Relaxed structures from a DFT study of these cases:
- the reaction Mo(CO)6 → MoC6O6(NH2)* (in which the surface's Si-N bond parts, with what it took from the surface in brackets) on amorphous Si3N4 with 4.3 NH2 and 4.3 NH per nm²
- the reaction Mo(CO)6 → Mo(CO)5* + CO on amorphous Si3N4 with 4.3 NH2 and 4.3 NH per nm²
- Mo(CO)6 adsorbed on amorphous Si3N4 with 4.3 NH2 and 4.3 NH per nm²

They can include metastable forms and reference structures, such as a clean host or a free molecule. Learned potentials proposed many of the starting structures, and made any amorphous part.

A slab (C6H28MoN46O6Si31), relaxed in r2SCAN+rVV10 with the first 39 atoms held:
118
Lattice="10.7284 0 0 0.5929 10.8538 0 0 0 30" pbc="T T F"
H 2.188 4.547 6
H 5.754 2.33 6.18
H 10.494 4.26 6.169
H 3.997 7.335 6.398
H 6.981 8.052 6.418
H 3.483 2.948 6.589
H 6.258 10.457 6.727
H 5.228 4.858 6.786
Si 1.007 4.578 6.898
H 1.956 8.568 7.009
H 10.335 1.802 7.178
N 3.734 6.919 7.282
Si 5.192 1.868 7.478
N 3.711 2.662 7.536
N 8.811 6.255 7.483
H 2.967 10.382 7.474
N 5.474 0.144 7.553
H 8.732 0.884 7.606
H 11.187 8.916 7.608
N 0.959 6.191 7.706
Si 7.428 7.49 7.714
N 8.138 0.096 7.828
Si 4.791 5.75 7.882
Si 2.231 7.385 7.867
N 10.335 8.554 8.019
N 1.193 3.546 8.276
Si 10.277 6.88 8.401
N 3.258 10.443 8.433
Si 10.619 2.415 8.501
N 6.178 6.616 8.522
Si 6.696 0.455 8.708
N 6.376 2.136 8.84
Si 2.89 3.427 8.774
Si 9.291 9.658 8.783
Si 8.696 4.95 8.914
N 7.897 8.588 8.904
N 9.094 3.269 8.985
N 3.942 4.813 9.137
N 2.371 7.853 9.543
Si 2.256 0.796 9.612
N 0.537 1.144 9.564
Si 3.475 9.262 9.638
Si 7.491 3.033 9.844
N 9.793 5.974 9.788
N 7.277 4.75 9.901
N 3.073 2.263 9.997
N 4.977 8.64 9.991
Si 6.625 8.93 10.011
Si 6.407 6.203 10.219
N 7.103 10.533 10.34
N 9.651 10.528 10.298
Si 3.922 5.077 10.823
N 3.401 10.564 10.809
Si 10.527 0.268 10.897
Si 2.008 7.07 11.116
N 4.996 6.274 11.224
N 6.939 7.64 11.154
N 2.311 5.339 11.297
Si 10.054 5.749 11.445
N 7.772 2.459 11.465
Si 8.437 10.3 11.483
Si 3.645 2.438 11.621
N 4.652 3.768 11.595
Si 4.783 7.948 11.631
N 0.965 9.678 11.604
N 10.526 4.106 11.791
N 0.418 7.04 11.757
N 3.081 8.022 12.143
N 4.72 1.242 12.225
N 10.457 1.354 12.276
Si 9.423 2.785 12.265
N 8.978 8.823 12.294
Si 4.327 10.699 12.278
Si 1.45 4.257 12.398
Si 10.648 8.556 12.399
Si 6.427 1.736 12.527
H 5.032 4.05 12.489
N 8.761 6.045 12.527
N 2.219 2.695 12.59
Si 7.91 7.5 12.563
N 5.225 9.284 12.697
Si 2.135 9.359 12.844
H 6.189 9.581 12.823
N 7.266 0.273 12.856
H 8.516 5.278 13.146
Si 1.248 1.401 13.236
N 2.907 10.835 13.322
H 7.591 0.002 13.77
N 6.232 2.72 13.914
N 8.989 3.269 13.873
N 0.845 8.799 13.866
N 1.479 4.946 13.982
N 7.03 7.464 14.032
H 6.76 3.565 14.06
H 0.968 5.81 14.106
O 4.579 5.408 14.225
H 5.321 2.747 14.344
H 6.312 8.137 14.253
H 8.43 2.628 14.422
H 9.818 3.502 14.41
H 0.932 8.122 14.609
H 1.251 4.293 14.723
N 0.763 1.833 14.84
H 7.548 7.189 14.854
H 10.668 1.341 15.163
C 4.342 5.923 15.211
H 1.499 1.677 15.52
O 4.358 9.748 16.085
C 4.222 8.663 16.411
O 0.873 6.791 16.604
C 2.005 6.772 16.773
Mo 4.03 6.722 17.085
C 6.059 6.652 17.362
O 7.194 6.611 17.491
C 3.849 4.802 17.774
O 3.742 3.725 18.141
C 3.784 7.432 18.994
O 3.656 7.819 20.061

A slab (C6H28MoN46O6Si31), relaxed in r2SCAN+rVV10 with the first 39 atoms held:
118
Lattice="10.7284 0 0 0.5929 10.8538 0 0 0 30" pbc="T T F"
H 2.188 4.547 6
H 5.754 2.33 6.18
H 10.494 4.26 6.169
H 3.997 7.335 6.398
H 6.981 8.052 6.418
H 3.483 2.948 6.589
H 6.258 10.457 6.727
H 5.228 4.858 6.786
Si 1.007 4.578 6.898
H 1.956 8.568 7.009
H 10.335 1.802 7.178
N 3.734 6.919 7.282
Si 5.192 1.868 7.478
N 3.711 2.662 7.536
N 8.811 6.255 7.483
H 2.967 10.382 7.474
N 5.474 0.144 7.553
H 8.732 0.884 7.606
H 11.187 8.916 7.608
N 0.959 6.191 7.706
Si 7.428 7.49 7.714
N 8.138 0.096 7.828
Si 4.791 5.75 7.882
Si 2.231 7.385 7.867
N 10.335 8.554 8.019
N 1.193 3.546 8.276
Si 10.277 6.88 8.401
N 3.258 10.443 8.433
Si 10.619 2.415 8.501
N 6.178 6.616 8.522
Si 6.696 0.455 8.708
N 6.376 2.136 8.84
Si 2.89 3.427 8.774
Si 9.291 9.658 8.783
Si 8.696 4.95 8.914
N 7.897 8.588 8.904
N 9.094 3.269 8.985
N 3.942 4.813 9.137
N 2.371 7.853 9.543
Si 2.262 0.794 9.617
N 0.54 1.14 9.564
Si 3.485 9.261 9.63
Si 7.497 3.029 9.837
N 9.802 5.954 9.784
N 7.273 4.741 9.891
N 3.08 2.258 9.993
N 4.98 8.626 9.999
Si 6.638 8.92 10.037
Si 6.425 6.2 10.217
N 7.102 10.532 10.345
N 9.645 10.525 10.313
Si 3.921 5.094 10.824
N 3.426 10.558 10.811
Si 10.523 0.274 10.898
Si 1.962 7.071 11.095
N 7.029 7.596 11.105
N 5.014 6.281 11.249
N 2.3 5.35 11.286
Si 10.041 5.745 11.448
N 7.788 2.459 11.457
Si 8.426 10.345 11.51
Si 3.653 2.445 11.617
N 4.632 3.788 11.595
Si 4.705 7.941 11.615
N 0.964 9.695 11.619
N 11.102 7.07 11.718
N 10.527 4.111 11.829
N 3.034 7.992 12.136
N 4.739 1.266 12.24
N 10.475 1.357 12.274
Si 9.432 2.776 12.278
Si 4.375 10.704 12.27
Si 1.456 4.263 12.394
Si 10.641 8.574 12.411
N 8.964 8.871 12.368
Si 6.447 1.779 12.539
H 5.095 4.002 12.475
N 8.722 6.024 12.502
Si 7.93 7.516 12.537
N 2.22 2.691 12.57
N 5.245 9.269 12.606
Si 2.141 9.359 12.839
N 7.38 0.392 12.9
Si 1.267 1.4 13.224
H 8.62 5.352 13.254
N 2.937 10.825 13.327
H 5.842 9.134 13.415
H 7.847 10.675 13.723
N 6.194 2.908 13.802
N 9.009 3.205 13.913
N 1.455 5.039 13.941
N 0.868 8.765 13.872
H 2.144 5.768 14.049
N 7.07 7.656 14.05
H 6.965 3.456 14.156
H 6.446 6.884 14.26
H 8.616 2.431 14.438
H 9.846 3.495 14.41
H 5.47 2.723 14.477
H 0.98 7.985 14.506
H 1.476 4.418 14.739
N 0.799 1.86 14.827
H 7.705 7.764 14.833
O 4.034 6.737 14.953
H 10.768 1.306 15.205
O 5.067 0.24 15.363
H 1.57 1.798 15.481
C 4.091 7.56 15.745
C 5.131 10.312 16.007
O 1.367 10.163 16.868
C 2.408 9.711 16.97
Mo 4.296 8.92 17.264
C 6.173 8.165 17.553
O 7.228 7.743 17.68
C 3.511 7.531 18.556
C 4.575 10.208 18.839
O 3.083 6.758 19.278
O 4.15 0.059 19.721

A slab (C6H28MoN46O6Si31), relaxed in r2SCAN+rVV10 with the first 39 atoms held:
118
Lattice="10.7284 0 0 0.5929 10.8538 0 0 0 30" pbc="T T F"
H 2.188 4.547 6
H 5.754 2.33 6.18
H 10.494 4.26 6.169
H 3.997 7.335 6.398
H 6.981 8.052 6.418
H 3.483 2.948 6.589
H 6.258 10.457 6.727
H 5.228 4.858 6.786
Si 1.007 4.578 6.898
H 1.956 8.568 7.009
H 10.335 1.802 7.178
N 3.734 6.919 7.282
Si 5.192 1.868 7.478
N 3.711 2.662 7.536
N 8.811 6.255 7.483
H 2.967 10.382 7.474
N 5.474 0.144 7.553
H 8.732 0.884 7.606
H 11.187 8.916 7.608
N 0.959 6.191 7.706
Si 7.428 7.49 7.714
N 8.138 0.096 7.828
Si 4.791 5.75 7.882
Si 2.231 7.385 7.867
N 10.335 8.554 8.019
N 1.193 3.546 8.276
Si 10.277 6.88 8.401
N 3.258 10.443 8.433
Si 10.619 2.415 8.501
N 6.178 6.616 8.522
Si 6.696 0.455 8.708
N 6.376 2.136 8.84
Si 2.89 3.427 8.774
Si 9.291 9.658 8.783
Si 8.696 4.95 8.914
N 7.897 8.588 8.904
N 9.094 3.269 8.985
N 3.942 4.813 9.137
N 2.371 7.853 9.543
Si 2.263 0.795 9.617
N 0.54 1.138 9.562
Si 3.485 9.26 9.63
Si 7.496 3.029 9.838
N 9.801 5.961 9.786
N 7.275 4.741 9.893
N 3.078 2.26 9.996
N 4.98 8.626 9.998
Si 6.638 8.918 10.038
Si 6.422 6.199 10.216
N 7.101 10.531 10.344
N 9.644 10.525 10.313
Si 3.918 5.095 10.824
N 3.427 10.559 10.811
Si 10.525 0.27 10.896
Si 1.965 7.067 11.098
N 7.03 7.593 11.104
N 5.012 6.282 11.247
N 2.292 5.345 11.271
Si 10.042 5.739 11.446
N 7.789 2.457 11.457
Si 8.425 10.345 11.509
Si 3.654 2.447 11.62
N 4.632 3.791 11.596
Si 4.703 7.941 11.615
N 0.965 9.683 11.606
N 10.528 4.107 11.817
N 11.11 7.054 11.755
N 3.034 7.998 12.131
N 4.742 1.267 12.238
N 10.48 1.352 12.272
Si 9.435 2.772 12.272
Si 4.38 10.705 12.267
Si 1.463 4.258 12.394
Si 10.64 8.576 12.414
N 8.964 8.867 12.364
Si 6.448 1.779 12.542
H 5.078 4.015 12.482
N 8.733 6.025 12.512
Si 7.93 7.512 12.536
N 2.223 2.693 12.579
N 5.249 9.269 12.602
Si 2.146 9.366 12.829
N 7.38 0.39 12.899
Si 1.269 1.399 13.226
H 8.582 5.322 13.228
N 2.942 10.828 13.322
H 5.842 9.135 13.413
H 7.847 10.675 13.724
N 6.194 2.896 13.813
N 9.011 3.199 13.907
N 0.862 8.808 13.869
N 1.569 4.968 13.957
N 7.069 7.656 14.046
H 1.234 5.914 14.065
H 6.944 3.466 14.171
H 6.433 6.894 14.253
H 8.584 2.433 14.417
H 9.861 3.433 14.412
H 5.436 2.743 14.458
H 0.96 8.13 14.611
H 1.31 4.388 14.744
N 0.793 1.847 14.831
O 4.096 6.669 14.848
H 7.7 7.756 14.833
H 10.782 1.266 15.21
O 5.069 0.171 15.371
H 1.569 1.808 15.482
C 4.114 7.469 15.659
C 5.138 10.226 15.998
O 1.389 10.092 16.846
C 2.424 9.622 16.939
Mo 4.299 8.806 17.219
C 6.174 8.041 17.497
O 7.231 7.621 17.617
C 3.501 7.391 18.476
C 4.582 10.05 18.822
O 3.062 6.604 19.177
O 4.754 10.735 19.72

A slab (C6H28MoN46O6Si31), relaxed in r2SCAN+rVV10 with the first 39 atoms held:
118
Lattice="10.7284 0 0 0.5929 10.8538 0 0 0 30" pbc="T T F"
H 2.188 4.547 6
H 5.754 2.33 6.18
H 10.494 4.26 6.169
H 3.997 7.335 6.398
H 6.981 8.052 6.418
H 3.483 2.948 6.589
H 6.258 10.457 6.727
H 5.228 4.858 6.786
Si 1.007 4.578 6.898
H 1.956 8.568 7.009
H 10.335 1.802 7.178
N 3.734 6.919 7.282
Si 5.192 1.868 7.478
N 3.711 2.662 7.536
N 8.811 6.255 7.483
H 2.967 10.382 7.474
N 5.474 0.144 7.553
H 8.732 0.884 7.606
H 11.187 8.916 7.608
N 0.959 6.191 7.706
Si 7.428 7.49 7.714
N 8.138 0.096 7.828
Si 4.791 5.75 7.882
Si 2.231 7.385 7.867
N 10.335 8.554 8.019
N 1.193 3.546 8.276
Si 10.277 6.88 8.401
N 3.258 10.443 8.433
Si 10.619 2.415 8.501
N 6.178 6.616 8.522
Si 6.696 0.455 8.708
N 6.376 2.136 8.84
Si 2.89 3.427 8.774
Si 9.291 9.658 8.783
Si 8.696 4.95 8.914
N 7.897 8.588 8.904
N 9.094 3.269 8.985
N 3.942 4.813 9.137
N 2.371 7.853 9.543
Si 2.256 0.797 9.614
N 0.536 1.136 9.562
Si 3.478 9.263 9.63
Si 7.499 3.025 9.841
N 9.8 5.96 9.793
N 7.27 4.736 9.888
N 3.076 2.26 9.993
N 4.976 8.633 10.017
Si 6.64 8.914 10.034
Si 6.424 6.193 10.207
N 7.098 10.527 10.343
N 9.641 10.522 10.315
Si 3.913 5.097 10.825
N 3.42 10.56 10.804
Si 10.523 0.265 10.903
Si 1.952 7.069 11.106
N 7.058 7.573 11.061
N 2.288 5.348 11.266
N 5.015 6.287 11.261
N 7.787 2.46 11.462
Si 10.038 5.737 11.459
Si 8.42 10.341 11.511
Si 3.651 2.443 11.618
N 4.625 3.793 11.599
Si 4.678 7.953 11.618
N 0.962 9.675 11.608
N 10.533 4.114 11.846
N 11.101 7.055 11.768
N 4.744 1.261 12.221
N 3.025 7.992 12.15
N 10.481 1.351 12.275
Si 9.438 2.77 12.292
Si 4.375 10.705 12.253
Si 1.476 4.26 12.41
Si 10.63 8.579 12.436
N 8.948 8.858 12.361
Si 6.453 1.765 12.541
H 5.097 3.96 12.485
N 8.715 6.012 12.524
Si 7.934 7.499 12.49
N 2.224 2.686 12.577
N 5.282 9.27 12.596
N 7.385 0.382 12.902
Si 2.133 9.369 12.853
Si 1.272 1.394 13.238
H 8.591 5.326 13.263
H 5.385 5.97 13.316
N 2.954 10.824 13.316
H 5.531 9.137 13.567
H 7.88 10.682 13.742
N 6.172 2.877 13.816
N 9.01 3.208 13.919
O 7.071 7.603 13.912
N 0.847 8.828 13.879
N 1.653 4.971 13.963
H 1.307 5.909 14.105
H 6.945 3.406 14.193
N 5.615 5.983 14.313
H 9.84 3.507 14.423
H 8.599 2.459 14.466
H 5.51 2.6 14.527
H 0.903 8.217 14.679
N 0.79 1.82 14.837
H 1.42 4.388 14.756
C 6.541 6.776 14.821
H 5.111 5.353 14.916
H 10.718 1.306 15.182
H 1.534 1.722 15.518
O 10.218 6.605 15.848
C 9.137 6.703 16.231
O 7.415 9.989 16.158
C 7.353 8.895 16.505
O 6.971 3.725 16.921
Mo 7.227 6.896 16.897
C 7.07 4.869 16.972
C 5.287 7.104 17.537
O 4.2 7.22 17.875
C 7.9 7.061 18.815
O 8.281 7.155 19.892

A slab (C6H28MoN46O6Si31), relaxed in r2SCAN+rVV10 with the first 39 atoms held:
118
Lattice="10.7284 0 0 0.5929 10.8538 0 0 0 30" pbc="T T F"
H 2.188 4.547 6
H 5.754 2.33 6.18
H 10.494 4.26 6.169
H 3.997 7.335 6.398
H 6.981 8.052 6.418
H 3.483 2.948 6.589
H 6.258 10.457 6.727
H 5.228 4.858 6.786
Si 1.007 4.578 6.898
H 1.956 8.568 7.009
H 10.335 1.802 7.178
N 3.734 6.919 7.282
Si 5.192 1.868 7.478
N 3.711 2.662 7.536
N 8.811 6.255 7.483
H 2.967 10.382 7.474
N 5.474 0.144 7.553
H 8.732 0.884 7.606
H 11.187 8.916 7.608
N 0.959 6.191 7.706
Si 7.428 7.49 7.714
N 8.138 0.096 7.828
Si 4.791 5.75 7.882
Si 2.231 7.385 7.867
N 10.335 8.554 8.019
N 1.193 3.546 8.276
Si 10.277 6.88 8.401
N 3.258 10.443 8.433
Si 10.619 2.415 8.501
N 6.178 6.616 8.522
Si 6.696 0.455 8.708
N 6.376 2.136 8.84
Si 2.89 3.427 8.774
Si 9.291 9.658 8.783
Si 8.696 4.95 8.914
N 7.897 8.588 8.904
N 9.094 3.269 8.985
N 3.942 4.813 9.137
N 2.371 7.853 9.543
Si 2.254 0.797 9.612
N 0.533 1.142 9.567
Si 3.471 9.263 9.641
Si 7.492 3.033 9.842
N 9.798 5.967 9.789
N 7.275 4.75 9.897
N 3.076 2.262 9.995
N 4.973 8.643 9.994
Si 6.623 8.929 10.008
Si 6.405 6.202 10.218
N 7.099 10.532 10.34
N 9.648 10.514 10.304
Si 3.914 5.084 10.821
N 3.392 10.566 10.813
Si 10.52 0.263 10.901
Si 1.998 7.075 11.11
N 6.942 7.637 11.143
N 4.994 6.275 11.227
N 2.297 5.344 11.273
N 7.772 2.464 11.463
Si 10.059 5.748 11.45
Si 8.43 10.294 11.488
Si 3.638 2.437 11.623
N 4.629 3.78 11.614
Si 4.776 7.948 11.632
N 0.956 9.678 11.621
N 10.533 4.11 11.818
N 0.411 7.048 11.755
N 3.075 8.022 12.138
N 4.717 1.244 12.228
N 10.445 1.349 12.276
Si 9.422 2.786 12.27
N 8.961 8.82 12.32
Si 4.323 10.701 12.279
Si 1.467 4.259 12.398
Si 10.636 8.555 12.415
Si 6.425 1.743 12.525
H 5.017 4.061 12.505
N 8.759 6.038 12.524
N 2.204 2.679 12.575
Si 7.896 7.484 12.561
N 5.224 9.286 12.698
H 6.189 9.582 12.82
N 7.262 0.279 12.854
Si 2.131 9.352 12.853
H 8.517 5.269 13.141
Si 1.238 1.398 13.233
N 2.907 10.828 13.337
H 7.61 0.02 13.763
N 6.228 2.738 13.904
N 8.981 3.263 13.88
N 0.843 8.791 13.878
N 1.627 4.97 13.951
N 6.96 7.392 13.99
H 6.792 3.558 14.062
H 1.394 5.944 14.069
H 6.205 8.024 14.204
H 5.315 2.795 14.326
H 8.437 2.602 14.421
H 9.82 3.473 14.412
H 0.941 8.123 14.628
N 0.725 1.85 14.82
H 1.382 4.418 14.76
H 7.397 7.019 14.819
H 10.668 1.313 15.166
O 3.651 8.078 15.386
H 1.464 1.816 15.51
O 3.784 1.866 15.788
O 8.032 10.067 15.872
C 4.234 8.816 16.03
C 4.075 0.894 16.314
C 7.001 10.038 16.363
Mo 5.205 10.068 17.359
C 5.78 8.411 18.429
C 3.444 10.178 18.41
C 5.495 0.401 18.774
O 6.111 7.495 19.023
O 2.466 10.251 18.994
O 5.981 1.058 19.572

A slab (H28N46Si31), relaxed in r2SCAN+rVV10 with the first 39 atoms held:
105
Lattice="10.7284 0 0 0.5929 10.8538 0 0 0 30" pbc="T T F"
H 2.188 4.547 6
H 5.754 2.33 6.18
H 10.494 4.261 6.169
H 3.997 7.335 6.398
H 6.981 8.052 6.417
H 3.483 2.948 6.589
H 6.258 10.457 6.727
H 5.228 4.859 6.786
Si 1.007 4.577 6.898
H 1.956 8.568 7.009
H 10.335 1.802 7.178
N 3.734 6.919 7.282
Si 5.192 1.868 7.478
N 3.711 2.662 7.536
N 8.811 6.255 7.483
H 2.967 10.382 7.474
N 5.474 0.144 7.553
H 8.732 0.884 7.606
H 11.187 8.916 7.608
N 0.959 6.191 7.706
Si 7.428 7.49 7.714
N 8.138 0.096 7.828
Si 4.791 5.75 7.882
Si 2.231 7.385 7.867
N 10.335 8.554 8.019
N 1.193 3.546 8.275
Si 10.277 6.88 8.401
N 3.258 10.443 8.433
Si 10.619 2.415 8.501
N 6.178 6.616 8.522
Si 6.697 0.455 8.707
N 6.376 2.136 8.839
Si 2.889 3.427 8.774
Si 9.291 9.658 8.783
Si 8.696 4.95 8.914
N 7.897 8.588 8.904
N 9.094 3.269 8.985
N 3.942 4.813 9.137
N 2.371 7.853 9.543
Si 2.262 0.795 9.617
N 0.54 1.136 9.559
Si 3.485 9.261 9.629
Si 7.498 3.028 9.839
N 9.795 5.971 9.783
N 7.276 4.74 9.896
N 3.079 2.261 9.998
N 4.979 8.625 9.997
Si 6.638 8.918 10.039
Si 6.423 6.198 10.215
N 7.103 10.531 10.345
N 9.648 10.52 10.317
Si 3.92 5.09 10.826
N 3.427 10.559 10.809
Si 10.53 0.269 10.903
Si 1.964 7.061 11.103
N 7.033 7.589 11.098
N 5.012 6.28 11.247
N 2.295 5.337 11.283
Si 10.03 5.746 11.438
N 7.793 2.455 11.459
Si 8.427 10.338 11.51
Si 3.649 2.447 11.627
N 4.633 3.788 11.602
Si 4.702 7.942 11.611
N 0.963 9.677 11.613
N 10.511 4.111 11.776
N 11.109 7.047 11.761
N 3.036 7.985 12.143
N 4.74 1.269 12.248
N 10.496 1.359 12.27
Si 9.448 2.763 12.265
Si 4.379 10.703 12.266
Si 1.427 4.235 12.37
Si 10.637 8.571 12.424
N 8.959 8.86 12.374
Si 6.455 1.772 12.542
H 5.102 4.005 12.477
N 8.733 6.03 12.517
Si 7.916 7.51 12.541
N 2.211 2.696 12.578
N 5.266 9.274 12.583
Si 2.145 9.357 12.836
N 7.388 0.387 12.9
H 8.527 5.306 13.194
Si 1.29 1.382 13.271
N 2.949 10.811 13.321
H 5.761 9.114 13.454
H 7.864 10.672 13.726
N 6.217 2.89 13.82
N 9.085 3.227 13.907
N 0.863 8.797 13.876
N 1.297 4.835 13.995
N 7.025 7.627 14.031
H 1.095 5.823 14.085
H 7.018 3.376 14.2
H 6.377 6.874 14.23
H 9.855 3.764 14.299
H 8.848 2.462 14.528
H 5.487 2.707 14.491
H 2.061 4.584 14.608
H 0.972 8.116 14.613
H 7.612 7.762 14.845
N 0.973 1.634 14.932
H 0.272 2.278 15.253
H 0.992 0.798 15.496

A slab (C5H28MoN46O5Si31), relaxed in r2SCAN+rVV10 with the first 39 atoms held:
116
Lattice="10.7284 0 0 0.5929 10.8538 0 0 0 30" pbc="T T F"
H 2.188 4.547 6
H 5.754 2.33 6.18
H 10.494 4.261 6.169
H 3.997 7.335 6.398
H 6.981 8.052 6.417
H 3.483 2.948 6.589
H 6.258 10.457 6.727
H 5.228 4.859 6.786
Si 1.007 4.577 6.898
H 1.956 8.568 7.009
H 10.335 1.802 7.178
N 3.734 6.919 7.282
Si 5.192 1.868 7.478
N 3.711 2.662 7.536
N 8.811 6.255 7.483
H 2.967 10.382 7.474
N 5.474 0.144 7.553
H 8.732 0.884 7.606
H 11.187 8.916 7.608
N 0.959 6.191 7.706
Si 7.428 7.49 7.714
N 8.138 0.096 7.828
Si 4.791 5.75 7.882
Si 2.231 7.385 7.867
N 10.335 8.554 8.019
N 1.193 3.546 8.275
Si 10.277 6.88 8.401
N 3.258 10.443 8.433
Si 10.619 2.415 8.501
N 6.178 6.616 8.522
Si 6.697 0.455 8.707
N 6.376 2.136 8.839
Si 2.889 3.427 8.774
Si 9.291 9.658 8.783
Si 8.696 4.95 8.914
N 7.897 8.588 8.904
N 9.094 3.269 8.985
N 3.942 4.813 9.137
N 2.371 7.853 9.543
Si 2.262 0.794 9.615
N 0.539 1.137 9.563
Si 3.488 9.259 9.628
Si 7.5 3.028 9.839
N 9.802 5.963 9.783
N 7.276 4.739 9.895
N 3.073 2.262 9.998
N 4.981 8.627 10.001
Si 6.641 8.915 10.043
Si 6.426 6.2 10.216
N 7.102 10.53 10.344
N 9.643 10.524 10.32
Si 3.924 5.097 10.825
N 3.43 10.56 10.804
Si 10.529 0.262 10.898
Si 1.961 7.068 11.108
N 7.043 7.586 11.096
N 5.013 6.286 11.247
N 2.301 5.343 11.294
Si 10.027 5.748 11.441
N 7.803 2.454 11.458
Si 8.421 10.341 11.516
Si 3.671 2.453 11.613
N 4.649 3.794 11.586
Si 4.703 7.944 11.617
N 0.963 9.67 11.6
N 10.515 4.112 11.803
N 11.104 7.052 11.763
N 3.035 7.99 12.145
N 4.749 1.271 12.232
N 10.509 1.354 12.279
Si 9.444 2.763 12.276
Si 4.391 10.705 12.252
Si 1.433 4.248 12.379
Si 10.63 8.577 12.428
N 8.951 8.864 12.379
Si 6.459 1.778 12.548
H 5.114 4.004 12.467
N 8.725 6.025 12.513
N 2.244 2.716 12.586
Si 7.91 7.51 12.554
N 5.271 9.278 12.579
Si 2.141 9.361 12.831
N 7.395 0.396 12.907
Si 1.317 1.394 13.215
H 8.532 5.308 13.201
N 2.942 10.824 13.298
H 5.7 9.116 13.484
H 7.817 10.675 13.721
N 6.205 2.912 13.801
N 9.05 3.218 13.907
N 0.856 8.83 13.872
N 1.285 4.83 14.015
N 7.027 7.614 14.036
H 0.795 5.714 14.098
H 6.98 3.445 14.165
H 6.466 6.823 14.324
H 9.795 3.739 14.355
H 8.712 2.494 14.527
H 5.471 2.75 14.473
H 2.16 4.914 14.521
H 0.95 8.212 14.664
H 7.533 7.971 14.835
N 0.953 1.792 14.899
H 0.76 2.794 14.952
H 0.117 1.308 15.213
O 5.005 0.044 15.286
C 4.065 0.587 15.678
O 3.894 4.296 15.931
C 3.375 3.3 16.196
Mo 2.541 1.509 16.638
C 2.361 10.483 16.949
O 1.983 9.412 17.094
C 1.177 2.389 17.9
C 3.699 1.356 18.222
O 0.497 2.871 18.685
O 4.376 1.274 19.151

A slab (C6H28MoN46O6Si31), relaxed in r2SCAN+rVV10 with the first 39 atoms held:
118
Lattice="10.7284 0 0 0.5929 10.8538 0 0 0 30" pbc="T T F"
H 2.188 4.547 6
H 5.754 2.33 6.18
H 10.494 4.26 6.169
H 3.997 7.335 6.398
H 6.981 8.052 6.418
H 3.483 2.948 6.589
H 6.258 10.457 6.727
H 5.228 4.858 6.786
Si 1.007 4.578 6.898
H 1.956 8.568 7.009
H 10.335 1.802 7.178
N 3.734 6.919 7.282
Si 5.192 1.868 7.478
N 3.711 2.662 7.536
N 8.811 6.255 7.483
H 2.967 10.382 7.474
N 5.474 0.144 7.553
H 8.732 0.884 7.606
H 11.187 8.916 7.608
N 0.959 6.191 7.706
Si 7.428 7.49 7.714
N 8.138 0.096 7.828
Si 4.791 5.75 7.882
Si 2.231 7.385 7.867
N 10.335 8.554 8.019
N 1.193 3.546 8.275
Si 10.277 6.88 8.401
N 3.258 10.443 8.433
Si 10.619 2.415 8.501
N 6.178 6.616 8.522
Si 6.696 0.455 8.708
N 6.376 2.136 8.839
Si 2.89 3.427 8.774
Si 9.291 9.658 8.783
Si 8.696 4.95 8.914
N 7.897 8.588 8.904
N 9.094 3.269 8.985
N 3.942 4.813 9.137
N 2.371 7.853 9.543
Si 2.26 0.797 9.616
N 0.537 1.137 9.561
Si 3.482 9.264 9.634
Si 7.499 3.025 9.839
N 9.804 5.954 9.786
N 7.276 4.739 9.899
N 3.076 2.262 9.995
N 4.979 8.637 10.027
Si 6.638 8.916 10.035
Si 6.413 6.191 10.207
N 7.101 10.528 10.344
N 9.645 10.518 10.318
Si 3.916 5.097 10.827
N 3.424 10.562 10.808
Si 10.526 0.268 10.901
Si 1.959 7.074 11.101
N 7.05 7.573 11.072
N 5.009 6.288 11.242
N 2.294 5.352 11.286
Si 10.06 5.737 11.447
N 7.792 2.455 11.457
Si 8.421 10.349 11.511
Si 3.653 2.446 11.621
N 4.628 3.794 11.6
Si 4.686 7.94 11.631
N 0.967 9.687 11.618
N 11.099 7.071 11.731
N 10.533 4.102 11.812
N 3.026 7.991 12.149
N 4.746 1.263 12.225
N 10.483 1.351 12.275
Si 9.442 2.767 12.274
Si 4.38 10.704 12.261
Si 1.458 4.26 12.404
Si 10.641 8.58 12.425
N 8.955 8.862 12.372
Si 6.449 1.777 12.548
H 5.079 4.005 12.488
Si 7.943 7.503 12.478
N 2.223 2.69 12.58
N 8.774 6.039 12.553
N 5.281 9.265 12.607
N 7.39 0.394 12.904
Si 2.139 9.364 12.854
H 8.426 5.241 13.077
Si 1.276 1.392 13.238
N 2.953 10.821 13.322
H 5.486 9.101 13.586
H 7.834 10.672 13.721
N 6.183 2.903 13.808
N 9.013 3.235 13.894
O 7.019 7.542 13.9
N 0.854 8.798 13.878
N 1.433 5.023 13.955
H 2.011 5.846 14.063
H 6.944 3.455 14.172
H 9.838 3.566 14.386
H 8.614 2.489 14.452
H 5.484 2.678 14.499
H 9.178 6.589 14.626
H 0.975 8.097 14.595
H 1.56 4.406 14.746
N 0.789 1.824 14.835
H 10.712 1.312 15.173
C 7.407 7.509 15.175
O 3.437 7.284 15.318
N 8.617 6.998 15.373
O 5.214 0.277 15.495
H 1.531 1.708 15.516
C 4.415 7.622 15.821
C 5.919 10.079 15.95
H 8.967 6.948 16.314
Mo 6.085 8.244 16.803
C 6.253 6.376 17.637
C 7.736 8.897 17.821
O 6.35 5.323 18.075
C 4.9 8.869 18.323
O 8.66 9.274 18.384
O 4.227 9.22 19.184
